Relaxed surfaces of Sr3CaIr2O9 (P-3m1)

Miller indices refer to the conventional cell with roughly a = 5.7 Å, c = 7.0 Å. A slab's termination, or an adsorbate's site, needn't be the most stable one. Unless it was free, the lattice is the bulk crystal's, which may come from another functional.

A (01-12) slab (8 Ca, 16 Ir, 72 O and 24 Sr atoms), relaxed in r2SCAN with the first 44 atoms held:
120
Lattice="5.7234 0 0 0 24.3072 0 0 0 26.8702" pbc="T T F"
O 1.34 7.546 11.449
O 4.384 7.546 11.449
O 1.34 19.699 11.449
O 4.384 19.699 11.449
Sr 0 0 12.001
O 2.862 0 12.001
Ca 2.862 6.077 12.001
Sr 0 12.154 12.001
O 2.862 12.154 12.001
Ca 2.862 18.23 12.001
O 1.34 4.608 12.553
O 4.384 4.608 12.553
O 1.34 16.762 12.553
O 4.384 16.762 12.553
O 0 9.438 12.792
O 0 21.592 12.792
Ir 0 3.337 13.008
Sr 2.862 9.432 12.982
Ir 0 15.491 13.008
Sr 2.862 21.586 12.982
O 1.431 2.021 13.435
O 4.293 2.021 13.435
O 1.431 14.175 13.435
O 4.293 14.175 13.435
Ir 2.862 0.706 13.862
Sr 0 6.764 13.888
Ir 2.862 12.859 13.862
Sr 0 18.918 13.888
O 2.862 6.758 14.078
O 2.862 18.912 14.078
O 1.522 11.589 14.317
O 4.201 11.589 14.317
O 1.522 23.742 14.317
O 4.201 23.742 14.317
O 0 4.043 14.869
Sr 2.862 4.043 14.869
Ca 0 10.12 14.869
O 0 16.197 14.869
Sr 2.862 16.197 14.869
Ca 0 22.273 14.869
O 1.522 8.651 15.421
O 4.201 8.651 15.421
O 1.522 20.804 15.421
O 4.201 20.804 15.421
O 1.498 3.248 7.651
O 1.497 15.401 7.65
O 1.354 5.942 8.209
O 1.354 18.096 8.209
O 2.895 10.564 8.404
O 2.895 22.718 8.403
Ir 2.424 4.521 8.507
Ir 2.424 16.675 8.507
Sr 5.705 10.792 8.559
Sr 5.705 22.945 8.559
Ca 5.7 2.133 9.029
O 3.872 3.462 8.984
Ca 5.7 14.287 9.029
O 3.872 15.616 8.984
O 5.632 8.413 9.143
O 5.632 20.566 9.143
Sr 2.752 8.128 9.33
Sr 2.752 20.282 9.33
O 1.573 0.617 9.591
O 1.573 12.771 9.591
O 4.392 0.417 9.676
O 3.284 5.756 9.745
O 4.392 12.57 9.676
O 3.284 17.91 9.745
Ir 2.858 11.458 10.086
Ir 2.858 23.612 10.086
Sr 5.6 5.536 10.31
Sr 5.6 17.69 10.309
O 1.308 10.305 10.621
O 1.308 22.458 10.621
O 4.127 10.093 10.77
O 4.127 22.246 10.77
Ir 5.684 8.843 11.005
Ir 5.684 20.997 11.005
Sr 2.91 2.525 11.2
O 0.052 2.69 11.169
Sr 2.91 14.679 11.2
O 0.052 14.843 11.169
O 2.913 1.353 15.702
Sr 0.049 1.518 15.67
O 2.913 13.507 15.701
Sr 0.049 13.671 15.67
Ir 2.823 7.353 15.866
Ir 2.823 19.507 15.865
O 1.265 6.104 16.1
O 1.265 18.257 16.1
O 4.17 5.892 16.249
O 4.17 18.045 16.249
Sr 2.739 10.66 16.561
Sr 2.739 22.814 16.561
Ir 5.72 4.738 16.784
Ir 5.72 16.892 16.784
O 0.422 10.44 17.125
O 0.422 22.594 17.125
O 1.53 3.626 17.194
O 1.53 15.78 17.194
O 4.435 3.425 17.279
O 4.435 15.579 17.279
Sr 5.613 8.068 17.54
Sr 5.613 20.222 17.54
O 2.77 7.784 17.727
O 2.771 19.937 17.728
Ca 2.839 1.91 17.841
Ca 2.838 14.063 17.841
O 1.011 0.581 17.886
O 1.01 12.735 17.886
Sr 2.843 5.405 18.312
Sr 2.844 17.558 18.312
Ir 5.286 11.676 18.363
Ir 5.286 23.829 18.363
O 0.033 5.632 18.467
O 0.033 17.786 18.466
O 4.216 10.255 18.661
O 4.216 22.409 18.661
O 4.359 0.795 19.22
O 4.359 12.949 19.22

A (01-12) slab (8 Ca, 16 Ir, 72 O and 24 Sr atoms), relaxed in r2SCAN with the first 48 atoms held:
120
Lattice="5.7234 0 0 0 24.3072 0 0 0 26.4428" pbc="T T F"
Sr 2.862 2.721 11.02
Sr 2.862 14.875 11.02
O 0 2.715 11.211
O 0 14.869 11.211
O 1.34 7.546 11.449
O 4.384 7.546 11.449
O 1.34 19.699 11.449
O 4.384 19.699 11.449
Sr 0 0 12.001
O 2.862 0 12.001
Ca 2.862 6.077 12.001
Sr 0 12.154 12.001
O 2.862 12.154 12.001
Ca 2.862 18.23 12.001
O 1.34 4.608 12.553
O 4.384 4.608 12.553
O 1.34 16.762 12.553
O 4.384 16.762 12.553
O 0 9.438 12.792
O 0 21.592 12.792
Ir 0 3.337 13.008
Sr 2.862 9.432 12.982
Ir 0 15.491 13.008
Sr 2.862 21.586 12.982
O 1.431 2.021 13.435
O 4.293 2.021 13.435
O 1.431 14.175 13.435
O 4.293 14.175 13.435
Ir 2.862 0.706 13.862
Sr 0 6.764 13.888
Ir 2.862 12.859 13.862
Sr 0 18.918 13.888
O 2.862 6.758 14.078
O 2.862 18.912 14.078
O 1.522 11.589 14.317
O 4.201 11.589 14.317
O 1.522 23.742 14.317
O 4.201 23.742 14.317
O 0 4.043 14.869
Sr 2.862 4.043 14.869
Ca 0 10.12 14.869
O 0 16.197 14.869
Sr 2.862 16.197 14.869
Ca 0 22.273 14.869
O 1.522 8.651 15.421
O 4.201 8.651 15.421
O 1.522 20.804 15.421
O 4.201 20.804 15.421
O 1.564 6.168 7.785
O 4.159 6.168 7.785
O 1.564 18.322 7.787
O 4.159 18.322 7.787
Ir 2.862 4.923 8.239
Ir 2.862 17.076 8.239
O 2.862 10.538 8.449
O 2.862 22.691 8.449
Sr 0 10.783 8.616
Sr 0 22.937 8.615
O 1.538 3.627 8.693
O 4.185 3.627 8.693
O 1.538 15.78 8.692
O 4.186 15.78 8.692
Ca 0 2.126 9.044
Ca 0 14.279 9.044
Sr 2.862 8.041 9.1
Sr 2.862 20.194 9.101
O 0 8.385 9.159
O 0 20.539 9.159
O 1.45 0.484 9.644
O 4.274 0.484 9.644
Sr 0 5.564 9.638
O 1.45 12.637 9.644
O 4.274 12.637 9.644
Sr 0 17.716 9.64
O 2.862 5.487 9.993
O 2.862 17.637 9.994
Ir 2.862 11.438 10.119
Ir 2.862 23.591 10.119
O 1.416 10.194 10.725
O 4.307 10.194 10.725
O 1.416 22.348 10.725
O 4.307 22.348 10.725
Ir 0 8.806 11.019
Ir 0 20.96 11.019
Sr 0 1.549 15.566
Sr 0 13.702 15.566
O 2.862 1.274 15.756
O 2.862 13.428 15.756
Ir 2.862 7.351 15.876
Ir 2.862 19.504 15.876
O 1.414 6.012 16.236
O 4.31 6.012 16.236
O 1.414 18.166 16.236
O 4.31 18.166 16.236
Sr 2.862 10.605 16.493
Sr 2.862 22.759 16.493
Ir 0 4.727 16.808
Ir 0 16.881 16.808
O 0 10.383 17.221
O 0 22.536 17.221
O 1.406 3.5 17.27
O 4.318 3.5 17.27
O 1.406 15.654 17.271
O 4.318 15.654 17.271
Sr 0 7.867 17.471
Sr 0 20.021 17.471
Ca 2.862 1.951 17.813
O 2.862 7.946 17.754
Ca 2.862 14.104 17.813
O 2.862 20.099 17.754
Sr 2.862 5.444 18.289
Ir 0 11.848 18.342
Sr 2.862 17.598 18.289
Ir 0 24.002 18.342
O 0 5.606 18.54
O 0 17.76 18.541
O 1.607 0.236 18.782
O 4.117 0.236 18.782
O 1.607 12.39 18.783
O 4.117 12.39 18.783

A (01-11) slab (6 Ca, 12 Ir, 54 O and 18 Sr atoms), relaxed in r2SCAN with the first 30 atoms held:
90
Lattice="5.7234 0 0 0 17.2053 0 0 0 25.7235" pbc="T T F"
O 0 2.888 11.751
O 2.862 11.491 11.751
Sr 0 0.002 11.893
Sr 2.862 2.819 11.929
Sr 0 5.712 11.911
O 2.862 5.712 11.911
Sr 2.862 8.605 11.893
Sr 0 11.422 11.929
O 0 14.314 11.911
Sr 2.862 14.314 11.911
O 0 8.535 12.071
O 2.862 17.138 12.071
Ca 0 2.838 13.937
O 1.522 4.407 13.906
O 4.201 4.407 13.906
Ir 2.862 5.757 13.901
O 1.431 7.14 13.937
O 4.293 7.14 13.937
Ca 2.862 11.441 13.937
O 1.34 13.01 13.906
O 4.384 13.01 13.906
Ir 0 14.359 13.901
O 1.431 15.742 13.937
O 4.293 15.742 13.937
O 1.522 1.269 13.968
O 4.201 1.269 13.968
Ir 0 8.523 13.972
O 1.34 9.872 13.968
O 4.384 9.872 13.968
Ir 2.862 17.125 13.972
O 0 8.256 7.603
O 2.862 16.859 7.603
O 0 3.117 7.888
O 2.862 11.72 7.888
O 2.862 5.665 7.97
O 0 14.268 7.97
Sr 0 5.882 8.094
Sr 2.862 8.417 8.1
Sr 2.862 14.485 8.094
Sr 0 17.02 8.1
Sr 2.862 2.963 8.16
Sr 0 11.566 8.16
Ca 2.862 0.009 9.8
O 1.34 1.578 9.754
O 4.383 1.578 9.754
Ir 0 2.944 9.812
Ca 0 8.612 9.8
O 1.521 10.18 9.754
O 4.202 10.18 9.754
Ir 2.862 11.547 9.812
Ir 2.862 5.685 9.931
O 1.53 7.05 9.94
O 4.193 7.05 9.94
Ir 0 14.288 9.931
O 1.331 15.652 9.94
O 4.392 15.652 9.94
O 1.45 4.294 9.952
O 4.274 4.294 9.952
O 1.412 12.897 9.952
O 4.311 12.897 9.952
O 0 8.387 15.816
O 2.862 16.989 15.816
O 2.862 5.819 15.864
O 0 14.421 15.864
Sr 2.862 2.95 15.988
Sr 2.862 8.453 15.971
Sr 0 11.553 15.988
Sr 0 17.055 15.971
O 0 2.361 16.154
Sr 0 5.865 16.16
O 2.862 10.963 16.154
Sr 2.862 14.467 16.16
O 1.308 4.119 17.75
O 4.415 4.119 17.75
O 1.553 12.721 17.75
O 4.17 12.721 17.75
Ir 0 2.758 17.983
O 1.291 7.476 18.049
O 4.433 7.476 18.049
Ir 2.862 11.361 17.983
O 1.571 16.079 18.049
O 4.153 16.079 18.049
Ca 2.862 5.761 18.167
Ca 0 14.364 18.167
Ir 2.862 0.195 18.34
O 1.461 1.496 18.345
O 4.262 1.496 18.345
Ir 0 8.797 18.34
O 1.401 10.098 18.345
O 4.323 10.098 18.345

A (11-21) slab (8 Ca, 16 Ir, 72 O and 24 Sr atoms), relaxed in r2SCAN with the first 48 atoms held:
120
Lattice="9.9132 0 0 0 15.1825 0 0 0 26.8138" pbc="T T F"
O 4.078 2.808 11.331
O 9.035 10.399 11.331
O 3.199 7.486 11.592
O 8.156 15.077 11.592
Sr 3.304 0.042 11.652
Sr 8.261 7.633 11.652
Ca 0 1.099 12.082
O 2.478 4.894 12.082
O 7.435 4.894 12.082
Ca 4.957 8.69 12.082
O 2.478 12.486 12.082
O 7.435 12.486 12.082
Sr 6.609 2.155 12.512
Sr 1.652 9.747 12.512
O 1.757 2.303 12.572
O 6.714 9.894 12.572
O 0.879 6.981 12.832
O 5.835 14.572 12.832
Ir 3.304 3.327 12.989
O 5.835 6.912 13.001
Ir 8.261 10.918 12.989
O 0.879 14.503 13.001
Sr 0 4.355 13.407
O 4.957 4.355 13.407
O 0 11.946 13.407
Sr 4.957 11.946 13.407
O 4.078 1.798 13.813
Ir 6.609 5.383 13.825
O 9.035 9.389 13.813
Ir 1.652 12.974 13.825
O 9.035 1.729 13.981
O 4.078 9.32 13.981
O 8.156 6.407 14.242
O 3.199 13.998 14.242
Sr 3.304 6.554 14.302
Sr 8.261 14.146 14.302
Ca 4.957 0.02 14.732
O 2.478 3.815 14.732
O 7.435 3.815 14.732
Ca 0 7.611 14.732
O 2.478 11.407 14.732
O 7.435 11.407 14.732
Sr 1.652 1.077 15.162
O 6.714 1.224 15.222
Sr 6.609 8.668 15.162
O 1.757 8.815 15.222
O 5.835 5.902 15.483
O 0.879 13.493 15.483
O 3.718 0.752 7.997
O 8.675 8.343 7.997
O 1.2 1.929 8.229
O 6.157 9.52 8.23
Sr 0.029 6.281 8.442
Sr 4.986 13.872 8.442
O 9.134 3.983 8.709
O 4.178 11.574 8.709
Ir 2.035 0.393 8.814
Ir 6.991 7.984 8.814
Sr 8.611 1.536 9.076
Sr 3.655 9.128 9.076
Ca 4.897 2.171 9.385
O 2.334 5.754 9.441
Ca 9.854 9.762 9.385
O 7.291 13.346 9.441
O 7.676 6.268 9.497
O 2.72 13.859 9.497
O 6.575 3.487 9.802
O 1.618 11.078 9.802
O 0.527 0.131 9.982
O 5.483 7.722 9.982
Sr 1.465 3.484 10.141
Sr 6.422 11.076 10.142
O 5.804 0.387 10.22
O 0.847 7.978 10.22
Ir 8.191 4.457 10.306
Ir 3.234 12.049 10.306
O 9.896 5.374 10.92
Sr 4.939 5.465 10.932
O 4.939 12.965 10.92
Sr 9.895 13.056 10.932
O 8.918 2.807 11.101
O 3.962 10.398 11.101
Ir 1.678 6.456 11.161
Ir 6.634 14.047 11.161
Ir 8.254 2.232 15.683
Ir 3.298 9.823 15.683
O 0.951 5.856 15.775
O 5.908 13.447 15.775
O 0.087 3.267 15.904
Sr 4.971 3.326 15.855
Sr 0.014 10.917 15.855
O 5.044 10.858 15.903
O 8.943 0.606 16.486
O 3.987 8.197 16.486
Ir 1.739 4.19 16.55
Ir 6.695 11.781 16.55
O 4.789 1.113 16.907
O 9.746 8.704 16.907
O 2.606 2.487 16.988
O 3.348 5.217 16.955
Sr 8.596 5.173 17.042
O 7.563 10.078 16.989
Sr 3.638 12.764 17.041
O 8.304 12.808 16.955
O 7.46 2.926 17.235
O 2.504 10.516 17.235
Ca 5.036 6.565 17.373
Ca 0.079 14.156 17.373
O 7.072 7.414 17.476
O 2.115 15.006 17.475
Sr 1.659 7.268 17.677
Sr 6.615 14.858 17.677
Ir 3.43 0.943 18.14
O 0.972 4.642 18.133
Ir 8.387 8.535 18.141
O 5.928 12.233 18.133
O 9.295 6.953 18.662
O 4.338 14.544 18.663
O 3.355 1.874 19.579
O 8.312 9.466 19.58

A (10-11) slab (6 Ca, 12 Ir, 54 O and 18 Sr atoms, net moment 1.7 μB), relaxed in r2SCAN with the first 36 atoms held:
90
Lattice="5.7234 0 0 0 17.2053 0 0 0 27.5535" pbc="T T F"
Ca 0 2.873 11.751
O 1.431 7.175 11.751
O 4.293 7.175 11.751
Ca 2.862 11.476 11.751
O 1.431 15.777 11.751
O 4.293 15.777 11.751
O 0 0.798 12.438
Sr 2.862 0.989 12.444
O 2.862 9.401 12.438
Sr 0 9.592 12.444
Ir 2.862 7.606 13.066
Ir 0 16.208 13.066
O 1.522 3.43 13.218
O 4.201 3.43 13.218
O 1.34 12.032 13.218
O 4.384 12.032 13.218
Sr 0 5.747 13.777
O 2.862 5.747 13.777
O 0 14.349 13.777
Sr 2.862 14.349 13.777
O 1.522 8.064 14.335
O 4.201 8.064 14.335
O 1.34 16.667 14.335
O 4.384 16.667 14.335
Ir 2.862 3.888 14.488
Ir 0 12.49 14.488
Sr 0 1.902 15.109
O 2.862 2.093 15.115
Sr 2.862 10.505 15.109
O 0 10.695 15.115
Ca 2.862 0.018 15.802
O 1.431 4.319 15.802
O 4.293 4.319 15.802
Ca 0 8.62 15.802
O 1.431 12.922 15.802
O 4.293 12.922 15.802
Ca 0.019 14.346 7.77
O 4.346 9.853 7.931
O 1.47 10.067 7.904
O 1.29 1.663 8.193
O 5.563 12.304 8.23
O 3.094 3.708 8.384
Sr 5.684 4.145 8.547
Sr 2.913 11.992 8.58
Ir 0.007 10.477 8.973
Ir 2.836 2.029 9.138
O 1.547 14.993 9.071
O 4.316 15.143 9.088
O 1.376 6.295 9.196
O 4.372 6.428 9.159
Sr 2.801 8.454 9.415
O 4.66 2.169 9.83
Sr 0.099 17.152 9.878
O 2.784 0.162 9.966
O 0.213 8.763 10.005
O 4.387 10.995 10.297
O 1.272 11.233 10.269
Ir 0.006 6.8 10.384
Ir 2.9 15.417 10.376
O 2.077 2.646 10.739
Sr 2.88 5.049 10.918
O 2.975 13.579 10.91
O 5.643 4.943 10.953
Sr 5.699 13.291 11.085
Sr 2.847 6.588 16.385
Sr 0.018 15.143 16.382
O 5.67 6.539 16.485
O 3.031 15.151 16.648
O 1.954 8.871 16.987
Ir 5.701 4.744 17.159
Ir 2.875 13.235 17.182
O 1.203 0.31 17.302
O 2.634 11.298 17.511
O 5.719 2.749 17.626
O 4.54 9.246 17.616
Sr 0.077 11.42 17.69
Sr 2.791 3.287 17.862
Ir 5.35 0.88 18.234
O 4.317 5.244 18.335
O 1.357 5.304 18.335
O 4.234 13.409 18.533
O 1.507 13.81 18.495
Ir 2.838 9.494 18.571
Sr 2.692 16.177 18.816
O 3.687 1.263 18.985
Sr 5.681 7.476 18.976
O 5.25 16.238 18.965
O 1.219 9.846 19.42
O 3.441 8.33 19.812
Ca 5.626 14.283 19.761
